Relaxed structures from a DFT study of one Bi atom on free-standing monolayer 1T-TiS2 with one S vacancy in the upper face

They can include metastable forms and reference structures, such as a clean host or a free molecule. Learned potentials proposed many of the starting structures, and made any amorphous part.

A slab (BiS31Ti16, net moment 1 μB), relaxed in r2SCAN+rVV10:
48
Lattice="13.645 0 0 -6.8225 11.8169 0 0 0 17" pbc="T T F"
S -0.003 2.011 6.705
S 3.552 2.059 6.729
S 10.09 2.056 6.726
S -1.752 4.954 6.829
S 1.749 4.951 6.832
S 6.819 7.732 6.775
S -5.14 10.812 6.765
S 5.14 10.815 6.766
S 6.82 1.995 6.892
S 5.161 4.924 6.892
S 8.475 4.922 6.888
S -3.42 7.853 6.864
S -0.003 7.892 6.867
S 3.42 7.852 6.86
S -1.695 10.845 6.866
S 1.691 10.845 6.861
Ti 1.868 1.062 7.878
Ti 11.768 1.067 7.884
Ti 6.825 9.598 8.01
Ti -0.007 4.016 8.101
Ti 3.486 3.982 8.244
Ti 10.155 3.989 8.244
Ti -3.414 9.839 8.224
Ti 3.411 9.845 8.209
Ti 5.173 0.986 8.297
Ti 8.469 0.989 8.292
Ti 5.079 6.844 8.332
Ti 8.568 6.836 8.333
Ti -1.712 6.916 8.282
Ti 1.698 6.921 8.27
Ti -0.001 9.85 8.271
Ti 6.825 3.937 8.397
S 3.237 0.039 9.582
S 10.399 0.035 9.581
S -1.617 2.849 9.6
S 1.616 2.85 9.595
S -0.002 5.873 9.636
S 5.184 8.947 9.608
S 8.454 8.948 9.614
S 5.076 2.944 9.722
S 8.561 2.943 9.722
S -3.382 5.901 9.723
S 3.379 5.901 9.71
S -1.74 8.887 9.674
S 1.734 8.887 9.668
S -0.002 11.8 9.72
S 6.819 5.917 9.75
Bi 0.005 0.814 10.295

A slab (BiS31Ti16, net moment 1 μB), relaxed in r2SCAN+rVV10:
48
Lattice="13.645 0 0 -6.8225 11.8169 0 0 0 17" pbc="T T F"
S -0.044 1.991 6.729
S 3.604 2.085 6.689
S -5.12 10.784 6.728
S 10.112 2.051 6.806
S 6.827 7.736 6.813
S 5.129 10.841 6.825
S 6.863 2.022 6.913
S 1.73 4.931 6.885
S 5.178 4.939 6.918
S 8.509 4.916 6.949
S -1.764 4.953 6.882
S -3.418 7.816 6.886
S -0.002 7.881 6.906
S 3.42 7.86 6.896
S 1.69 10.85 6.895
S -1.687 10.851 6.89
Ti 1.875 1.079 7.755
Ti 11.746 1.096 8.021
Ti 6.826 9.636 8.019
Ti -0.053 3.982 8.169
Ti -3.393 9.779 8.182
Ti 5.214 1.036 8.265
Ti 3.497 3.989 8.255
Ti -1.694 6.9 8.342
Ti 1.706 6.914 8.294
Ti 0.016 9.849 8.305
Ti 3.426 9.864 8.255
Ti 8.477 0.98 8.351
Ti 6.855 3.954 8.434
Ti 10.19 3.99 8.37
Ti 8.552 6.83 8.377
Ti 5.087 6.861 8.354
S 3.233 0.021 9.567
S 10.351 0.024 9.643
S -1.615 2.831 9.642
S 1.635 2.798 9.563
S -5.182 9.005 9.643
S 5.196 8.956 9.639
S 5.085 2.941 9.731
S 0.008 5.859 9.683
S 3.388 5.893 9.729
S -1.748 8.896 9.692
S 1.729 8.878 9.701
S -0.028 11.806 9.741
S 8.549 2.943 9.795
S -3.379 5.929 9.789
S 6.819 5.936 9.793
Bi 0.675 0.395 10.311

A slab (BiS31Ti16, net moment 1 μB), relaxed in r2SCAN+rVV10:
48
Lattice="13.645 0 0 -6.8225 11.8169 0 0 0 17" pbc="T T F"
S 3.538 2.061 6.734
S 6.806 7.722 6.734
S -5.096 10.82 6.705
S -0.048 1.972 6.766
S 10.086 2.055 6.775
S -3.426 7.836 6.839
S -1.676 10.866 6.839
S 5.09 10.873 6.766
S 6.826 2.024 6.891
S -1.75 4.942 6.864
S 1.704 4.937 6.866
S 5.119 4.922 6.898
S 8.483 4.893 6.891
S -0.009 7.883 6.873
S 3.399 7.872 6.866
S 1.667 10.861 6.864
Ti 1.837 1.094 7.879
Ti 6.794 9.679 7.879
Ti 11.7 1.123 8.015
Ti -3.356 9.816 8.115
Ti -0.028 3.945 8.215
Ti 3.392 9.869 8.215
Ti 5.185 1.037 8.254
Ti 8.445 0.99 8.332
Ti 3.42 3.992 8.293
Ti 10.189 4.008 8.332
Ti 8.517 6.808 8.254
Ti -1.703 6.886 8.288
Ti 1.683 6.905 8.268
Ti 5.075 6.859 8.293
Ti 0.007 9.848 8.288
Ti 6.81 3.946 8.399
S 10.324 0.028 9.616
S 1.634 2.8 9.582
S 11.96 2.862 9.616
S -1.758 8.893 9.648
S -5.187 9.007 9.599
S 5.214 9.002 9.582
S -3.57 11.806 9.6
S 5.069 2.941 9.723
S -0.013 5.881 9.673
S 3.377 5.928 9.711
S -3.421 5.951 9.725
S 6.81 5.956 9.723
S 1.723 8.888 9.672
S -0.042 11.804 9.725
S 8.516 2.961 9.756
Bi -6.146 11.426 10.295

A slab (BiS31Ti16, net moment 1 μB), relaxed in r2SCAN+rVV10:
48
Lattice="13.645 0 0 -6.8225 11.8169 0 0 0 17" pbc="T T F"
Bi 12.568 0.621 6.141
S 9.951 2.134 7.83
S 3.579 2.039 7.875
S -1.728 4.946 7.945
S 6.847 7.698 7.874
S 1.675 10.841 7.945
S 0.09 1.885 8.012
S 6.799 2.015 7.979
S 1.702 4.94 7.965
S 5.129 4.916 7.987
S 8.477 4.921 7.98
S -3.411 7.857 7.974
S -0.016 7.887 7.959
S 3.395 7.873 7.964
S -5.125 10.837 8.032
S -1.687 10.843 7.975
S 5.235 10.797 8.014
Ti 11.594 1.186 9.024
Ti 2.096 1.076 9.213
Ti 6.939 9.464 9.213
Ti 1.712 6.89 9.32
Ti 5.249 0.994 9.44
Ti 8.434 1.014 9.416
Ti 3.45 4.01 9.419
Ti 10.161 4.006 9.417
Ti -0.065 4.063 9.381
Ti 5.075 6.824 9.418
Ti 8.586 6.774 9.439
Ti -1.728 6.924 9.354
Ti -3.388 9.834 9.39
Ti 3.271 9.842 9.379
Ti -0.038 9.851 9.355
Ti 6.811 3.945 9.482
S 10.307 0.055 10.659
S 1.644 2.851 10.666
S 11.928 2.864 10.662
S 5.176 8.968 10.665
S 5.096 2.964 10.846
S -0.012 5.905 10.785
S 3.359 5.939 10.832
S 6.803 5.922 10.846
S -5.116 8.866 10.787
S -1.69 8.854 10.797
S 1.703 8.875 10.785
S -3.414 11.815 10.786
S 8.506 2.967 10.859
S -3.377 5.922 10.857
S 0.006 11.781 10.857

A slab (BiS31Ti16, net moment 3 μB), relaxed in r2SCAN+rVV10:
48
Lattice="13.645 0 0 -6.8225 11.8169 0 0 0 17" pbc="T T F"
Bi 0.006 0.001 6.278
S 3.551 2.061 7.73
S 10.088 2.053 7.713
S 6.814 7.711 7.727
S 6.817 1.999 7.822
S -1.711 4.938 7.814
S 1.698 4.946 7.835
S 5.128 4.917 7.833
S 8.499 4.913 7.821
S -3.395 7.861 7.816
S 0.008 7.874 7.79
S 3.388 7.874 7.834
S -1.683 10.828 7.817
S 1.689 10.83 7.813
S 0.002 1.909 7.941
S -5.17 10.866 7.941
S 5.172 10.862 7.935
Ti 2.075 1.198 9.134
Ti 11.569 1.199 9.116
Ti 6.823 9.422 9.128
Ti -1.683 6.903 9.209
Ti 1.681 6.907 9.206
Ti 0.003 9.824 9.209
Ti 5.234 0.972 9.272
Ti 8.407 0.987 9.265
Ti 6.816 3.943 9.319
Ti 3.458 4.046 9.289
Ti 10.172 4.043 9.265
Ti -0.031 4.182 9.285
Ti 5.048 6.8 9.287
Ti 8.598 6.798 9.27
Ti -3.171 9.708 9.275
Ti 3.186 9.753 9.284
S 10.267 -0.001 10.591
S -1.689 2.926 10.591
S 1.67 2.926 10.593
S -5.123 8.903 10.582
S 5.125 8.909 10.589
S -3.448 11.801 10.584
S 5.116 2.955 10.678
S 8.524 2.957 10.676
S -3.381 5.925 10.705
S 3.374 5.932 10.721
S 6.821 5.91 10.677
S 0.01 5.961 10.712
S -1.649 8.831 10.722
S 1.666 8.83 10.711
S 0.001 11.783 10.706

A slab (BiS31Ti16), relaxed in r2SCAN+rVV10:
48
Lattice="13.645 0 0 -6.8225 11.8169 0 0 0 17" pbc="T T F"
Bi 11.458 0.623 6.153
S 10.066 2.023 7.827
S 3.543 2.056 7.846
S 6.84 7.718 7.793
S 6.819 1.972 7.947
S -1.676 4.92 7.946
S 5.136 4.918 7.942
S 8.527 4.91 7.914
S -3.385 7.862 7.917
S 0.007 7.869 7.936
S -1.687 10.836 7.926
S 1.704 4.923 7.975
S 3.376 7.88 7.974
S 1.687 10.812 7.964
S -5.158 10.881 7.971
S -0.031 1.9 8.13
S 5.104 10.875 8.095
Ti 6.941 9.49 9.115
Ti 2.015 1.156 9.18
Ti 11.621 1.219 9.34
Ti 8.601 6.781 9.341
Ti -1.69 6.912 9.325
Ti -3.394 9.856 9.303
Ti 8.391 0.917 9.43
Ti 5.216 0.996 9.393
Ti 6.848 3.929 9.406
Ti 0.019 3.96 9.42
Ti 3.48 4.029 9.405
Ti 10.245 4.069 9.379
Ti 5.074 6.824 9.374
Ti 1.675 6.855 9.371
Ti -0.064 9.818 9.35
Ti 3.249 9.763 9.437
S 5.208 8.974 10.632
S 3.36 0.019 10.718
S 8.541 2.956 10.746
S 8.5 8.865 10.691
S 10.237 0.016 10.786
S 1.727 2.894 10.753
S 5.137 2.962 10.799
S 11.91 2.984 10.82
S -0.015 5.923 10.8
S 3.396 5.945 10.825
S 6.835 5.915 10.762
S -3.39 5.952 10.814
S -1.752 8.869 10.761
S 1.65 8.85 10.826
S -0.048 11.762 10.847

A slab (BiS31Ti16, net moment 2 μB), relaxed in r2SCAN+rVV10:
48
Lattice="13.645 0 0 -6.8225 11.8169 0 0 0 17" pbc="T T F"
Bi 12.665 0.565 6.155
S 3.596 2.026 7.835
S 6.866 7.688 7.833
S 10.11 2.041 7.887
S -3.381 7.843 7.937
S 0.01 7.872 7.935
S -1.66 10.824 7.938
S 6.857 1.984 7.956
S -1.693 4.923 7.957
S 1.711 4.928 7.956
S 5.155 4.901 7.957
S 8.533 4.886 7.956
S 3.41 7.87 7.955
S -5.116 10.831 7.986
S 1.712 10.822 7.957
S 0.038 1.886 8.085
S 5.209 10.841 8.086
Ti 2.115 1.065 9.177
Ti 6.959 9.451 9.174
Ti 11.614 1.173 9.285
Ti -1.705 6.929 9.338
Ti 1.72 6.885 9.325
Ti -3.362 9.819 9.343
Ti -0.031 9.829 9.338
Ti 5.274 0.982 9.401
Ti 8.45 0.968 9.428
Ti 6.852 3.922 9.443
Ti 3.476 4.003 9.391
Ti 10.209 4.016 9.429
Ti -0.016 4.105 9.407
Ti 5.093 6.804 9.39
Ti 8.609 6.758 9.401
Ti 3.259 9.779 9.406
S 1.674 2.838 10.647
S 5.203 8.949 10.644
S -5.105 8.858 10.744
S -3.401 11.808 10.746
S -1.688 2.926 10.774
S 5.123 2.949 10.806
S 8.526 2.955 10.833
S -3.363 5.935 10.845
S 0.008 5.933 10.805
S 3.391 5.921 10.813
S 6.83 5.906 10.806
S 1.689 8.844 10.805
S -1.698 8.858 10.782
S 0.002 11.761 10.845
S 3.445 11.816 10.773

A slab (BiS31Ti16, net moment 1 μB), relaxed in r2SCAN+rVV10:
48
Lattice="13.645 0 0 -6.8225 11.8169 0 0 0 17" pbc="T T F"
S -0.001 1.983 6.834
S 3.579 2.085 6.8
S 10.062 2.086 6.8
S -1.736 4.98 6.886
S 1.736 4.978 6.889
S 0.001 7.937 6.899
S 6.821 2.085 7.026
S -3.413 7.963 7.028
S 3.412 7.962 7.032
S -1.7 10.89 6.981
S 1.699 10.89 6.975
S 5.156 4.998 7.084
S 8.489 5.003 7.083
S -5.117 10.83 7.114
S 5.113 10.831 7.111
S 6.82 7.95 7.585
Ti 1.965 1.198 8.054
Ti 11.677 1.199 8.051
Ti -0.006 3.918 8.213
Ti -1.609 6.888 8.331
Ti 1.6 6.886 8.327
Ti 5.2 1.041 8.442
Ti 8.443 1.04 8.436
Ti 3.419 4.048 8.37
Ti 10.221 4.051 8.368
Ti -0.005 9.87 8.358
Ti 6.824 3.947 8.531
Ti 4.839 6.889 8.502
Ti 8.804 6.899 8.505
Ti -3.245 9.926 8.464
Ti 3.24 9.929 8.457
Bi 6.819 10.928 9.035
S -1.662 2.9 9.65
S 1.656 2.9 9.652
S -0.003 5.854 9.743
S 6.818 0.02 9.845
S 3.338 0.123 9.753
S 10.302 0.122 9.75
S 5.076 2.989 9.842
S 8.566 2.99 9.844
S -1.597 8.868 9.808
S 1.59 8.867 9.801
S -3.23 5.833 9.876
S 3.219 5.831 9.875
Ti 6.816 8.218 9.898
S 6.818 5.913 10.049
S -4.639 8.734 10.199
S 4.629 8.732 10.2

A slab (BiS31Ti16, net moment 1 μB), relaxed in r2SCAN+rVV10:
48
Lattice="13.645 0 0 -6.8225 11.8169 0 0 0 17" pbc="T T F"
S 6.818 7.653 6.688
S -5.077 10.86 6.727
S 5.076 10.86 6.728
S -0.002 1.955 6.823
S 3.536 2.037 6.811
S 10.102 2.035 6.804
S 6.819 1.991 6.948
S -1.729 4.929 6.894
S 1.725 4.926 6.895
S 5.134 4.864 6.917
S 8.503 4.863 6.911
S -3.419 7.853 6.89
S -0.004 7.879 6.905
S 3.417 7.853 6.885
S -1.655 10.869 6.885
S 1.651 10.868 6.881
Ti 6.825 9.653 7.754
Ti 1.891 1.087 8.017
Ti 11.746 1.097 8.019
Ti -3.343 9.866 8.181
Ti 3.347 9.872 8.169
Ti -0.007 3.917 8.253
Ti 5.116 6.794 8.255
Ti 8.532 6.783 8.264
Ti -1.699 6.878 8.304
Ti 1.688 6.883 8.293
Ti 0 9.834 8.342
Ti 5.183 0.996 8.376
Ti 8.462 0.997 8.369
Ti 6.825 3.903 8.432
Ti 3.423 3.982 8.352
Ti 10.211 3.986 8.35
S 1.664 2.839 9.638
S 11.977 2.841 9.641
S 5.217 9.002 9.562
S 8.421 9.006 9.566
S -3.568 11.803 9.642
S 3.563 11.801 9.641
S -3.416 5.938 9.741
S -0.002 5.88 9.7
S 3.413 5.937 9.728
S 6.818 5.942 9.73
S -1.756 8.883 9.691
S 1.752 8.881 9.683
S 5.091 2.944 9.791
S 8.548 2.942 9.794
S -0.002 11.779 9.788
Bi 6.819 11.033 10.312
